Relaxed point defects in HfO2 (P21/c)

Each is one defect in a periodic cell, named by the atoms that it adds and removes. Nearby atoms may have rearranged, and its site needn't be the most stable one. Unless it was free, the lattice is the bulk crystal's, which may come from another functional.

As in place of one O atom (AsHf24O47, charge -1), loosely relaxed in r2SCAN:
72
Lattice="5.9795 -5.1809 -5.2321 5.9795 5.1809 -5.2321 3.3849 0 10.4436" pbc="T T T"
O 8.498 0.861 -7.039
Hf 10.277 -0.19 -6.778
Hf 7.289 -2.779 -6.312
Hf 7.34 2.378 -6.335
O 9.002 -1.704 -6.053
O 10.693 1.35 -5.327
O 6.236 3.928 -5.155
O 11.247 -1.279 -5.11
O 6.22 -1.246 -5.125
O 8.012 -3.448 -4.391
O 7.993 1.783 -4.38
Hf 9.748 -2.366 -4.158
Hf 9.751 2.801 -4.115
Hf 12.049 0.242 -3.809
Hf 6.861 0.216 -3.71
O 8.579 -0.857 -3.436
O 5.25 -3.791 -2.793
O 5.29 1.303 -2.761
O 10.393 1.294 -2.728
O 5.71 3.719 -2.624
O 10.896 -1.353 -2.527
O 5.753 -1.289 -2.527
O 7.553 0.784 -1.779
O 12.717 0.766 -1.815
O 2.474 0.891 -1.806
Hf 14.471 -0.229 -1.574
Hf 9.342 -0.226 -1.546
Hf 4.193 -0.14 -1.544
As 7.26 -4.821 -1.131
Hf 6.525 2.426 -1.123
Hf 6.282 -2.595 -1.022
O 8.488 3.096 -0.965
O 8.134 -1.751 -0.829
O 3.055 -1.708 -0.826
O 10.05 1.179 -0.104
O 4.895 1.311 -0.148
O 10.467 -1.289 0.088
O 5.292 -1.147 0.117
O 12.301 1.728 0.774
O 7.167 1.825 0.816
Hf 8.962 2.774 1.037
O 6.979 -3.13 1.102
Hf 8.844 -2.37 1.079
Hf 0.889 0.174 1.504
Hf 11.143 0.191 1.511
Hf 6.042 0.273 1.492
O 7.818 -0.704 1.717
O 7.789 4.322 1.734
O 12.851 -0.857 1.756
O 2.674 -0.788 1.779
O 9.531 -3.843 2.463
O 4.45 1.312 2.489
O 9.577 1.346 2.483
O 5.037 -1.403 2.663
O 10.03 -1.342 2.705
O 10.079 3.846 2.693
O 6.729 0.846 3.425
Hf 3.591 -0.289 3.706
Hf 8.471 -0.199 3.666
Hf 5.615 -2.885 4.084
Hf 5.574 2.402 4.129
O 7.331 -1.764 4.329
O 7.32 3.427 4.364
O 9.107 -3.928 5.064
O 4.058 1.247 5.108
O 9.126 1.253 5.072
O 4.595 -1.263 5.325
O 6.317 1.737 6.028
Hf 8.019 -2.363 6.27
Hf 8.038 2.781 6.265
Hf 5.141 0.233 6.735
O 6.859 -0.84 6.996

As in place of one O atom (AsHf24O47, charge +1), loosely relaxed in r2SCAN:
72
Lattice="5.9795 -5.1809 -5.2321 5.9795 5.1809 -5.2321 3.3849 0 10.4436" pbc="T T T"
O 8.498 0.897 -7.038
Hf 10.213 -0.203 -6.718
Hf 7.273 -2.771 -6.329
Hf 7.312 2.391 -6.339
O 8.981 -1.712 -6.05
O 10.705 1.339 -5.319
O 11.211 -1.337 -5.105
O 6.215 -1.239 -5.137
O 6.234 3.948 -5.139
O 7.982 -3.439 -4.377
O 7.976 1.812 -4.378
Hf 9.714 -2.393 -4.144
Hf 9.715 2.816 -4.116
Hf 11.935 0.128 -3.734
Hf 6.86 0.233 -3.728
O 8.591 -0.823 -3.475
O 5.381 -3.78 -2.753
O 10.378 1.302 -2.731
O 5.293 1.388 -2.739
O 5.729 -1.244 -2.552
O 10.885 -1.35 -2.518
O 5.858 3.902 -2.484
O 12.752 0.865 -1.906
O 7.542 0.772 -1.792
O 2.461 0.901 -1.815
Hf 9.312 -0.213 -1.556
Hf 14.462 -0.215 -1.597
Hf 4.162 -0.147 -1.541
Hf 6.253 -2.6 -1.111
Hf 6.465 2.354 -1.119
O 8.32 3.237 -0.978
O 8.156 -1.799 -0.919
O 3.023 -1.669 -0.781
As 7.408 -4.832 -0.655
O 10.022 1.221 -0.124
O 4.859 1.256 -0.127
O 10.478 -1.256 0.084
O 5.323 -1.213 0.09
O 7.176 -3.395 0.727
O 7.193 1.736 0.771
O 12.336 1.696 0.759
Hf 8.953 -2.341 1.032
Hf 8.931 2.778 1.033
Hf 0.846 0.189 1.447
Hf 6.047 0.241 1.47
Hf 11.151 0.217 1.513
O 7.764 -0.847 1.724
O 12.887 -0.845 1.82
O 7.694 4.202 1.833
O 2.628 -0.733 1.88
O 9.528 -3.829 2.426
O 4.465 1.308 2.484
O 9.572 1.34 2.46
O 5.042 -1.422 2.648
O 10.051 -1.323 2.692
O 10.057 3.861 2.686
O 6.755 0.863 3.384
Hf 3.677 -0.259 3.693
Hf 8.476 -0.205 3.661
Hf 5.612 -2.879 4.101
Hf 5.635 2.41 4.117
O 7.309 -1.727 4.368
O 7.309 3.499 4.431
O 9.103 -3.924 5.058
O 4.128 1.275 5.081
O 9.119 1.27 5.064
O 4.567 -1.267 5.315
O 6.359 1.745 6.025
Hf 8.026 -2.345 6.261
Hf 8.043 2.826 6.302
Hf 5.156 0.24 6.731
O 6.838 -0.859 7.011

As in place of one O atom (AsHf24O47, charge +3), loosely relaxed in r2SCAN:
72
Lattice="5.9795 -5.1809 -5.2321 5.9795 5.1809 -5.2321 3.3849 0 10.4436" pbc="T T T"
O 8.471 0.818 -7.043
Hf 10.165 -0.25 -6.755
Hf 7.313 2.364 -6.381
O 9.038 -1.741 -6.034
O 10.865 1.197 -5.328
O 6.262 -1.291 -5.102
O 11.372 -1.277 -5.12
O 6.267 3.945 -5.141
O 8.187 -3.621 -4.544
O 8.089 1.757 -4.448
Hf 9.863 -2.321 -4.105
Hf 9.868 2.655 -4.126
Hf 7.022 0.259 -3.84
Hf 12.044 0.143 -3.688
Hf 6.786 -4.972 -3.637
O 8.585 -0.929 -3.422
O 5.386 1.344 -2.85
O 5.38 -3.65 -2.712
O 10.439 1.254 -2.727
O 10.925 -1.35 -2.502
O 5.807 3.857 -2.515
As 4.81 -0.388 -2.345
O 7.599 0.816 -1.863
O 7.636 -4.348 -1.832
O 2.359 0.827 -1.808
O 12.756 0.82 -1.819
Hf 14.483 -0.238 -1.579
Hf 9.335 -0.235 -1.516
Hf 6.505 2.362 -1.092
Hf 6.485 -2.877 -0.977
O 8.209 3.43 -0.899
O 3.071 -1.841 -0.845
O 8.122 -1.728 -0.82
Hf 3.363 0.052 -0.295
O 9.994 1.231 -0.151
O 4.913 1.328 -0.026
O 10.472 -1.283 0.086
O 5.351 -1.289 0.2
O 7.212 -3.509 0.795
O 7.239 1.701 0.761
O 12.275 1.728 0.77
Hf 8.956 2.779 1.039
Hf 8.929 -2.379 1.071
Hf 6.099 0.199 1.539
Hf 11.125 0.191 1.488
O 2.71 -0.788 1.594
O 7.782 -0.867 1.773
O 12.904 -0.821 1.754
O 7.774 4.275 1.775
O 9.57 1.32 2.446
O 9.529 -3.837 2.463
O 4.462 1.318 2.501
O 4.905 -1.389 2.724
O 10.074 -1.33 2.692
O 10.088 3.84 2.671
O 6.765 0.832 3.429
Hf 3.413 -0.215 3.682
Hf 8.493 -0.209 3.669
Hf 5.575 -2.843 4.086
Hf 10.653 -2.748 4.082
Hf 5.596 2.359 4.134
O 7.347 -1.802 4.286
O 7.329 3.428 4.374
O 9.166 1.249 5.042
O 9.154 -3.94 5.109
O 4.013 1.233 5.099
O 4.537 -1.259 5.31
O 6.313 1.746 6.047
Hf 8.013 -2.483 6.119
Hf 8.036 2.825 6.231
Hf 5.108 0.222 6.704
O 6.979 -0.811 6.822

As in place of one O atom (AsHf24O47, atomic moments summing to 0.7 μB), loosely relaxed in r2SCAN:
72
Lattice="5.9795 -5.1809 -5.2321 5.9795 5.1809 -5.2321 3.3849 0 10.4436" pbc="T T T"
O 8.48 0.865 -7.035
Hf 10.222 -0.195 -6.75
Hf 7.278 -2.774 -6.316
Hf 7.318 2.379 -6.333
O 8.997 -1.712 -6.048
O 10.685 1.338 -5.332
O 11.255 -1.288 -5.121
O 6.216 -1.25 -5.122
O 6.236 3.935 -5.135
O 8.01 -3.441 -4.378
O 7.98 1.785 -4.373
Hf 9.751 -2.372 -4.152
Hf 9.73 2.794 -4.112
Hf 12.025 0.214 -3.789
Hf 6.859 0.212 -3.713
O 8.586 -0.849 -3.453
O 5.305 -3.79 -2.764
O 5.293 1.346 -2.741
O 10.386 1.287 -2.726
O 10.9 -1.36 -2.527
O 5.733 -1.272 -2.53
O 5.794 3.814 -2.539
O 7.547 0.752 -1.773
O 12.727 0.781 -1.832
O 2.46 0.891 -1.804
Hf 9.336 -0.239 -1.552
Hf 14.469 -0.229 -1.578
Hf 4.167 -0.149 -1.54
Hf 11.597 2.282 -1.138
Hf 6.489 2.356 -1.119
As 7.339 -4.827 -1.001
Hf 6.243 -2.595 -1.044
O 8.401 3.153 -0.973
O 8.137 -1.807 -0.874
O 3.038 -1.705 -0.812
O 10.03 1.191 -0.113
O 4.873 1.285 -0.135
O 10.461 -1.285 0.086
O 5.291 -1.171 0.106
O 12.311 1.705 0.777
O 7.168 1.789 0.805
O 7.006 -3.183 1.011
Hf 8.945 2.772 1.035
Hf 8.858 -2.372 1.067
Hf 0.887 0.191 1.479
Hf 11.13 0.193 1.513
Hf 6.045 0.254 1.49
O 7.807 -0.741 1.719
O 12.866 -0.855 1.787
O 2.665 -0.78 1.81
O 7.762 4.285 1.762
O 9.523 -3.842 2.455
O 4.454 1.304 2.491
O 9.567 1.342 2.477
O 5.052 -1.428 2.652
O 10.035 -1.339 2.706
O 10.069 3.848 2.694
O 6.727 0.839 3.422
Hf 3.658 -0.295 3.696
Hf 8.468 -0.203 3.671
Hf 5.596 2.403 4.133
O 7.326 -1.765 4.345
O 7.324 3.44 4.393
O 9.113 -3.931 5.071
O 4.074 1.244 5.099
O 9.116 1.255 5.078
O 4.585 -1.279 5.322
O 6.331 1.745 6.038
Hf 8.015 -2.362 6.273
Hf 8.043 2.804 6.293
Hf 5.141 0.235 6.734
O 6.848 -0.846 7.001

As in place of one O atom (AsHf24O47, charge +2, atomic moments summing to 0.7 μB), loosely relaxed in r2SCAN:
72
Lattice="5.9795 -5.1809 -5.2321 5.9795 5.1809 -5.2321 3.3849 0 10.4436" pbc="T T T"
O 8.503 0.894 -7.042
Hf 10.182 -0.223 -6.725
Hf 7.265 -2.783 -6.326
Hf 7.306 2.378 -6.336
O 8.968 -1.72 -6.044
O 10.754 1.312 -5.323
O 11.192 -1.345 -5.096
O 6.214 -1.25 -5.119
O 6.236 3.932 -5.149
O 7.989 -3.467 -4.379
O 7.991 1.789 -4.394
Hf 9.692 -2.383 -4.136
Hf 9.72 2.803 -4.131
Hf 11.893 0.146 -3.706
Hf 6.853 0.235 -3.721
O 8.573 -0.83 -3.449
O 5.48 -3.808 -2.702
O 10.362 1.319 -2.722
O 5.276 1.373 -2.734
O 5.738 -1.256 -2.522
O 10.873 -1.337 -2.505
O 5.843 3.884 -2.486
O 12.733 0.85 -1.885
O 7.569 0.846 -1.796
O 2.455 0.889 -1.816
Hf 14.457 -0.206 -1.598
Hf 4.148 -0.167 -1.546
Hf 9.306 -0.202 -1.544
Hf 6.285 -2.595 -1.072
Hf 6.382 2.334 -1.11
O 8.157 -1.809 -0.912
O 8.186 3.453 -0.907
O 3.024 -1.686 -0.782
As 7.436 -5.025 -0.603
O 4.856 1.239 -0.127
O 9.993 1.262 -0.125
O 5.34 -1.23 0.087
O 10.468 -1.241 0.088
O 7.19 -3.425 0.749
O 7.211 1.743 0.757
O 12.335 1.693 0.775
Hf 8.948 -2.354 1.048
Hf 8.951 2.78 1.073
Hf 0.86 0.154 1.426
Hf 6.081 0.248 1.463
Hf 11.144 0.213 1.516
O 7.77 -0.849 1.731
O 12.882 -0.847 1.813
O 7.702 4.248 1.792
O 2.648 -0.756 1.879
O 9.53 -3.837 2.437
O 4.475 1.326 2.47
O 9.566 1.336 2.475
O 5.056 -1.418 2.644
O 10.047 -1.328 2.703
O 10.046 3.85 2.68
O 6.74 0.854 3.389
Hf 3.736 -0.224 3.638
Hf 8.473 -0.214 3.678
Hf 5.623 -2.871 4.12
Hf 5.631 2.424 4.122
O 7.317 -1.737 4.389
O 7.317 3.486 4.411
O 9.094 -3.937 5.073
O 4.112 1.273 5.076
O 9.116 1.262 5.077
O 4.548 -1.268 5.297
O 6.344 1.75 6.025
Hf 8.041 -2.362 6.281
Hf 8.034 2.815 6.294
Hf 5.159 0.236 6.728
O 6.843 -0.869 7.009

Pd in place of one Hf atom (Hf23O48Pd, charge -2), loosely relaxed in r2SCAN:
72
Lattice="5.9795 -5.1809 -5.2321 5.9795 5.1809 -5.2321 3.3849 0 10.4436" pbc="T T T"
O 8.437 0.805 -7.024
Hf 10.276 -0.19 -6.811
Hf 7.364 -2.788 -6.307
Hf 7.312 2.342 -6.333
O 9.051 -1.69 -6.048
O 10.854 1.24 -5.288
O 6.154 3.772 -5.182
O 6.228 -1.269 -5.124
O 11.385 -1.24 -5.099
O 8.052 -3.258 -4.366
O 8.042 1.749 -4.418
Hf 9.8 -2.329 -4.155
Hf 9.787 2.809 -4.159
Hf 4.698 -2.433 -4.102
Hf 6.883 0.202 -3.727
Hf 11.988 0.236 -3.698
O 8.65 -0.798 -3.441
O 5.31 1.258 -2.767
O 10.422 1.35 -2.711
O 5.1 -3.725 -2.587
O 5.852 -1.32 -2.524
O 10.919 -1.319 -2.488
O 5.647 3.696 -2.438
O 2.566 0.901 -1.845
O 7.613 0.861 -1.814
O 12.733 0.854 -1.798
O 7.614 -4.305 -1.617
Hf 4.246 -0.239 -1.554
Hf 14.451 -0.246 -1.555
Hf 9.328 -0.215 -1.528
Hf 6.429 -2.849 -1.12
Hf 6.428 2.365 -1.108
O 3.071 -1.765 -0.852
O 8.179 3.413 -0.854
O 8.168 -1.715 -0.815
O 4.87 1.259 -0.133
O 9.979 1.253 -0.123
O 10.476 -1.258 0.113
O 5.365 -1.245 0.092
Pd 1.19 0.168 0.784
O 7.177 1.729 0.818
O 12.28 1.731 0.8
O 7.151 -3.401 0.873
Hf 8.898 -2.385 1.072
Hf 8.906 2.804 1.054
Hf 5.999 0.209 1.52
Hf 11.126 0.215 1.517
O 2.715 -0.791 1.704
O 12.822 -0.864 1.758
O 7.741 -0.85 1.785
O 7.746 4.324 1.78
O 9.582 -3.869 2.467
O 9.537 1.338 2.474
O 4.456 1.361 2.484
O 10.033 -1.352 2.716
O 4.943 -1.338 2.705
O 10.063 3.838 2.698
O 6.745 0.848 3.42
Hf 3.257 -0.177 3.638
Hf 8.467 -0.242 3.694
Hf 5.575 -2.793 4.135
Hf 5.573 2.361 4.134
O 7.305 -1.747 4.396
O 7.268 3.454 4.397
O 9.092 -3.924 5.047
O 9.126 1.21 5.085
O 4.015 1.254 5.101
O 4.496 -1.26 5.326
O 6.327 1.707 6.013
Hf 8.043 2.81 6.337
Hf 5.158 0.204 6.726
O 6.881 -0.896 7.011

Pd in place of one Hf atom (Hf23O48Pd, charge -4), loosely relaxed in r2SCAN:
72
Lattice="5.9795 -5.1809 -5.2321 5.9795 5.1809 -5.2321 3.3849 0 10.4436" pbc="T T T"
O 8.414 0.816 -7.03
Hf 10.26 -0.202 -6.795
Hf 7.319 -2.842 -6.38
Hf 7.296 2.404 -6.311
O 9.032 -1.677 -6.104
O 10.824 1.207 -5.265
O 6.148 3.816 -5.271
O 6.266 -1.269 -5.136
O 11.354 -1.292 -5.099
O 8.178 -3.448 -4.701
O 8.036 1.723 -4.425
Hf 9.747 -2.38 -4.199
Hf 4.737 -2.468 -4.142
Hf 9.78 2.805 -4.133
Hf 6.872 0.193 -3.731
Hf 12.02 0.227 -3.739
O 8.62 -0.851 -3.448
Pd 7.485 -4.128 -2.998
O 5.318 1.285 -2.788
O 10.401 1.33 -2.705
O 4.99 -3.699 -2.555
O 5.824 -1.299 -2.524
O 10.911 -1.31 -2.503
O 5.654 3.712 -2.447
O 2.546 0.868 -1.922
O 7.604 0.817 -1.806
O 12.708 0.814 -1.801
Hf 4.231 -0.243 -1.583
Hf 9.344 -0.228 -1.54
Hf 14.499 -0.215 -1.524
Hf 6.406 -2.831 -1.056
Hf 6.429 2.36 -1.122
O 7.355 -4.635 -1.016
O 8.233 3.291 -0.855
O 8.171 -1.752 -0.81
O 3.061 -1.739 -0.835
O 4.897 1.23 -0.175
O 9.992 1.238 -0.118
O 10.477 -1.251 0.094
O 5.351 -1.248 0.081
O 7.169 1.746 0.827
O 12.29 1.738 0.781
O 7.071 -3.246 1.038
Hf 8.892 -2.371 1.071
Hf 8.913 2.797 1.058
Hf 6.011 0.203 1.515
Hf 11.138 0.229 1.517
O 12.834 -0.843 1.731
O 7.799 -0.774 1.753
O 7.773 4.345 1.751
O 2.743 -0.97 1.872
O 9.59 -3.873 2.403
O 4.535 1.35 2.451
O 9.539 1.36 2.481
O 5.062 -1.347 2.719
O 10.029 -1.344 2.682
O 10.091 3.856 2.655
O 6.785 0.868 3.417
Hf 3.227 -0.239 3.667
Hf 8.482 -0.226 3.687
Hf 5.601 -2.81 4.108
Hf 5.585 2.375 4.104
O 7.303 -1.711 4.374
O 7.242 3.494 4.373
O 9.027 -3.808 4.924
O 9.12 1.209 5.088
O 4.023 1.273 5.063
O 4.496 -1.263 5.307
O 6.353 1.729 5.983
Hf 8.097 2.866 6.281
Hf 5.187 0.206 6.669
O 6.898 -0.896 6.962

Pd in place of one Hf atom (Hf23O48Pd, charge -3, atomic moments summing to 1 μB), loosely relaxed in r2SCAN:
72
Lattice="5.9795 -5.1809 -5.2321 5.9795 5.1809 -5.2321 3.3849 0 10.4436" pbc="T T T"
O 8.435 0.796 -7.02
Hf 10.277 -0.199 -6.814
Hf 7.358 -2.823 -6.259
Hf 7.309 2.355 -6.332
O 9.065 -1.695 -6.067
O 10.872 1.222 -5.293
O 6.092 3.713 -5.264
O 6.232 -1.256 -5.121
O 11.395 -1.244 -5.107
O 8.044 -3.185 -4.356
O 8.037 1.755 -4.422
Hf 9.786 -2.329 -4.162
Hf 9.801 2.803 -4.15
Hf 4.705 -2.444 -4.113
Hf 6.881 0.206 -3.729
Hf 11.992 0.232 -3.694
O 8.662 -0.765 -3.445
O 5.312 1.26 -2.768
O 10.415 1.35 -2.71
O 5.103 -3.725 -2.582
O 5.86 -1.322 -2.523
O 10.909 -1.316 -2.492
O 5.652 3.693 -2.449
O 2.579 0.904 -1.857
O 7.609 0.86 -1.804
O 12.715 0.856 -1.804
O 7.623 -4.317 -1.592
Hf 4.245 -0.243 -1.56
Hf 9.327 -0.211 -1.525
Hf 14.463 -0.227 -1.536
Hf 6.435 -2.856 -1.123
Hf 6.423 2.365 -1.107
O 3.085 -1.776 -0.856
O 8.175 -1.723 -0.822
O 8.171 3.407 -0.835
O 4.87 1.253 -0.133
O 9.972 1.253 -0.119
O 10.471 -1.255 0.116
O 5.374 -1.249 0.09
Pd 1.179 0.133 0.777
O 7.175 1.731 0.823
O 12.264 1.742 0.816
O 7.154 -3.396 0.882
Hf 8.908 -2.39 1.078
Hf 8.904 2.807 1.062
Hf 6.003 0.205 1.524
Hf 11.124 0.212 1.524
O 2.786 -0.87 1.79
O 12.826 -0.855 1.751
O 7.756 -0.842 1.775
O 7.748 4.326 1.787
O 9.588 -3.886 2.457
O 9.538 1.341 2.479
O 4.457 1.353 2.482
O 10.03 -1.367 2.724
O 5.03 -1.346 2.719
O 10.079 3.841 2.679
O 6.762 0.869 3.409
Hf 3.267 -0.2 3.64
Hf 8.472 -0.247 3.696
Hf 5.582 -2.794 4.141
Hf 5.57 2.364 4.127
O 7.274 -1.7 4.412
O 7.213 3.492 4.399
O 8.951 -3.817 4.977
O 9.122 1.19 5.089
O 4.023 1.261 5.106
O 4.484 -1.256 5.321
O 6.334 1.702 6
Hf 8.038 2.812 6.317
Hf 5.163 0.203 6.723
O 6.885 -0.891 7.01

Pd in place of one Hf atom (Hf47O96Pd), relaxed in r2SCAN:
144
Lattice="-4.2497 10.3618 -5.2184 -4.2497 -10.3618 -5.2184 -6.8444 0 10.4574" pbc="T T T"
Pd -7.515 0.104 -8.66
O -9.137 1.283 -7.985
O -8.62 -1.33 -7.699
O -6.851 -4.29 -7.031
O -6.822 0.892 -6.999
Hf -10.265 -0.213 -6.737
Hf -8.014 -2.819 -6.274
Hf -8.057 2.405 -6.307
O -6.312 -1.701 -6.004
O -6.329 3.467 -6.017
O -4.653 -8.932 -5.522
O -9.609 1.27 -5.351
O -4.495 -3.909 -5.334
O -4.492 1.262 -5.331
O -4.487 6.474 -5.331
O -9.126 -1.251 -5.098
O -7.283 -3.465 -4.4
O -7.292 1.712 -4.434
O -7.283 6.912 -4.406
Hf -5.554 -7.585 -4.169
Hf -10.693 -2.379 -4.124
Hf -5.569 -2.371 -4.119
Hf -5.584 2.819 -4.127
Hf -5.555 8.035 -4.143
Hf -8.463 -4.977 -3.681
Hf -3.363 -4.962 -3.689
Hf -8.468 0.218 -3.69
Hf -3.353 0.227 -3.684
Hf -8.473 5.414 -3.683
Hf -3.36 5.415 -3.687
O -6.758 -6.064 -3.4
O -11.864 -0.882 -3.399
O -6.756 -0.871 -3.403
O -6.766 4.312 -3.405
O -10.041 -3.849 -2.712
O -4.922 -3.846 -2.716
O -10.04 1.331 -2.723
O -4.945 1.346 -2.727
O -4.927 6.551 -2.711
O -4.456 -6.527 -2.489
O -9.551 -1.336 -2.485
O -4.444 -1.331 -2.485
O -9.564 3.845 -2.471
O -4.452 3.866 -2.487
O -7.728 -4.308 -1.794
O -2.612 -4.305 -1.795
O -12.842 0.862 -1.801
O -7.732 0.875 -1.8
O -2.646 0.879 -1.815
O -7.73 6.058 -1.797
Hf -6.019 -5.398 -1.525
Hf -11.129 -0.219 -1.511
Hf -6.014 -0.212 -1.515
Hf -6.017 4.972 -1.513
Hf -8.901 -2.806 -1.074
Hf -3.776 -2.799 -1.069
Hf -8.913 2.372 -1.067
Hf -3.8 2.386 -1.076
Hf -8.913 7.548 -1.067
O -7.194 -6.887 -0.78
O -12.287 -1.73 -0.79
O -7.186 -1.721 -0.79
O -2.055 -1.704 -0.799
O -7.201 3.47 -0.791
O -2.13 3.524 -0.79
O -7.189 8.641 -0.793
O -10.476 -3.927 -0.101
O -5.352 -3.921 -0.107
O -10.48 1.247 -0.097
O -5.369 1.259 -0.11
O -10.476 6.422 -0.097
O -5.347 6.436 -0.103
O -9.99 -6.436 0.131
O -4.873 -6.435 0.125
O -9.978 -1.264 0.132
O -4.872 -1.253 0.13
O -4.893 3.926 0.129
O -10.018 3.902 0.151
O -8.153 -8.652 0.804
O -8.159 -3.474 0.821
O -13.279 -3.442 0.828
O -8.161 1.713 0.815
O -3.055 1.718 0.804
O -8.161 6.89 0.817
O -13.357 1.633 0.859
Hf -6.446 -7.554 1.098
Hf -11.541 -2.403 1.083
Hf -6.443 -2.379 1.1
Hf -11.613 2.765 1.127
Hf -6.45 2.809 1.096
Hf -9.333 -4.978 1.548
Hf -9.333 0.214 1.534
Hf -4.221 0.221 1.53
Hf -9.353 5.391 1.541
O -7.633 -6.08 1.849
O -12.653 -0.868 1.846
O -7.62 -0.876 1.819
O -2.5 -0.877 1.835
O -12.752 4.295 1.847
O -7.633 4.306 1.824
O -10.894 -3.857 2.508
O -5.801 -3.854 2.512
O -10.899 1.32 2.522
O -5.784 1.331 2.497
O -10.913 6.513 2.513
O -10.439 -6.533 2.747
O -10.411 -1.349 2.748
O -5.308 -1.337 2.743
O -10.439 3.838 2.75
O -5.315 3.847 2.739
O -10.427 9.027 2.757
O -8.597 -4.334 3.445
O -8.594 0.868 3.43
O -3.463 0.885 3.417
O -8.606 6.061 3.434
Hf -11.991 -5.402 3.721
Hf -6.891 -5.433 3.738
Hf -11.921 -0.238 3.748
Hf -6.877 -0.221 3.708
Hf -11.99 4.975 3.721
Hf -6.883 4.969 3.702
Hf -4.655 2.376 4.141
Hf -9.815 -8.041 4.159
Hf -9.757 -2.827 4.159
Hf -9.764 2.38 4.152
Hf -9.766 7.579 4.156
O -8.049 -1.728 4.433
O -8.053 3.465 4.427
O -8.09 -6.933 4.487
O -6.216 1.257 5.094
O -10.862 -6.404 5.359
O -10.836 -1.257 5.362
O -5.744 -1.264 5.355
O -10.864 3.943 5.359
O -10.863 9.236 5.391
O -9.023 -3.468 6.049
O -9.029 1.729 6.04
Hf -7.314 -2.365 6.337
Hf -7.308 2.811 6.319
Hf -5.078 0.211 6.745
O -8.488 -0.864 7.043
O -8.49 4.318 7.039
O -6.637 1.313 7.67
Hf -7.737 -0.162 8.947

Pd in place of one Hf atom (Hf47O96Pd, charge -1, atomic moments summing to 1 μB), relaxed in r2SCAN:
144
Lattice="-4.2497 10.3618 -5.2184 -4.2497 -10.3618 -5.2184 -6.8444 0 10.4574" pbc="T T T"
Pd -7.516 0.088 -8.672
O -9.169 1.287 -7.956
O -8.782 -1.452 -7.636
O -6.853 -4.304 -7.033
O -6.807 0.9 -6.984
Hf -10.258 -0.229 -6.741
Hf -8.039 -2.836 -6.286
Hf -8.05 2.379 -6.322
O -6.324 -1.712 -6.019
O -6.324 3.466 -6.026
O -4.633 -8.94 -5.516
O -4.491 -3.904 -5.343
O -9.606 1.259 -5.34
O -4.484 1.259 -5.337
O -4.485 6.454 -5.335
O -9.127 -1.259 -5.069
O -7.287 -3.467 -4.391
O -7.296 1.714 -4.425
O -7.291 6.903 -4.409
Hf -5.535 -7.602 -4.161
Hf -10.69 -2.378 -4.117
Hf -5.574 -2.373 -4.132
Hf -5.583 2.806 -4.137
Hf -5.561 8.015 -4.12
Hf -8.456 -4.981 -3.682
Hf -3.353 -4.958 -3.699
Hf -8.473 0.216 -3.689
Hf -3.35 0.222 -3.689
Hf -8.467 5.404 -3.695
Hf -3.352 5.397 -3.696
O -6.747 -6.065 -3.406
O -11.86 -0.878 -3.398
O -6.754 -0.87 -3.411
O -6.763 4.3 -3.411
O -10.033 -3.852 -2.712
O -4.921 -3.849 -2.727
O -10.039 1.334 -2.722
O -4.942 1.331 -2.734
O -4.927 6.467 -2.731
O -4.433 -6.527 -2.497
O -9.552 -1.338 -2.473
O -4.443 -1.335 -2.491
O -9.551 3.843 -2.487
O -4.449 3.839 -2.498
O -7.724 -4.319 -1.791
O -2.611 -4.306 -1.798
O -12.83 0.863 -1.807
O -7.731 0.868 -1.797
O -2.64 0.873 -1.815
O -7.73 6.048 -1.799
Hf -6.005 -5.404 -1.532
Hf -11.126 -0.22 -1.508
Hf -6.01 -0.215 -1.522
Hf -6.01 4.96 -1.525
Hf -8.897 -2.81 -1.076
Hf -3.775 -2.801 -1.075
Hf -8.907 2.375 -1.074
Hf -3.789 2.38 -1.079
Hf -8.904 7.55 -1.069
O -7.184 -6.899 -0.796
O -12.284 -1.733 -0.79
O -7.182 -1.725 -0.801
O -2.07 -1.705 -0.796
O -7.19 3.46 -0.798
O -2.118 3.512 -0.796
O -7.196 8.638 -0.781
O -10.465 -3.934 -0.105
O -5.354 -3.924 -0.114
O -10.463 1.249 -0.108
O -5.367 1.257 -0.116
O -10.474 6.437 -0.099
O -5.356 6.427 -0.106
O -9.982 -6.439 0.127
O -4.87 -6.436 0.113
O -9.974 -1.262 0.131
O -4.876 -1.254 0.12
O -9.981 3.925 0.127
O -4.887 3.927 0.125
O -8.15 -8.642 0.804
O -8.158 -3.465 0.817
O -13.274 -3.449 0.83
O -8.158 1.717 0.813
O -3.053 1.721 0.802
O -13.289 1.773 0.805
O -8.16 6.892 0.82
Hf -6.437 -7.553 1.088
Hf -11.537 -2.397 1.088
Hf -6.44 -2.375 1.091
Hf -11.598 2.79 1.095
Hf -6.445 2.808 1.09
Hf -9.331 -4.977 1.543
Hf -9.333 0.217 1.534
Hf -4.22 0.222 1.526
Hf -9.348 5.396 1.543
O -7.611 -6.053 1.815
O -12.629 -0.873 1.836
O -7.612 -0.869 1.809
O -2.528 -0.879 1.819
O -12.722 4.341 1.825
O -7.623 4.311 1.817
O -10.891 -3.854 2.508
O -5.786 -3.845 2.499
O -10.888 1.33 2.515
O -5.791 1.336 2.491
O -10.905 6.526 2.513
O -10.424 -6.524 2.741
O -10.387 -1.343 2.747
O -5.307 -1.338 2.737
O -5.309 3.845 2.734
O -10.421 3.854 2.754
O -10.415 9.034 2.751
O -8.582 -4.314 3.428
O -8.586 0.871 3.427
O -3.48 0.872 3.417
O -8.598 6.057 3.437
Hf -11.985 -5.407 3.718
Hf -6.864 -5.404 3.713
Hf -11.944 -0.236 3.727
Hf -6.87 -0.218 3.701
Hf -11.986 4.973 3.715
Hf -6.88 4.966 3.703
Hf -9.753 -2.815 4.149
Hf -9.764 2.378 4.146
Hf -4.649 2.372 4.135
Hf -9.769 -8.026 4.179
Hf -9.772 7.582 4.163
O -8.042 -6.886 4.422
O -8.043 -1.717 4.431
O -8.045 3.459 4.424
O -6.211 1.256 5.09
O -10.858 -6.397 5.352
O -10.842 -1.257 5.353
O -5.738 -1.258 5.35
O -10.857 3.928 5.355
O -10.874 9.172 5.378
O -9.022 -3.454 6.042
O -9.02 1.724 6.037
Hf -7.308 -2.359 6.333
Hf -7.296 2.803 6.318
Hf -5.076 0.217 6.746
O -8.482 -0.863 7.043
O -8.481 4.304 7.037
O -6.632 1.313 7.672
Hf -7.728 -0.174 8.96
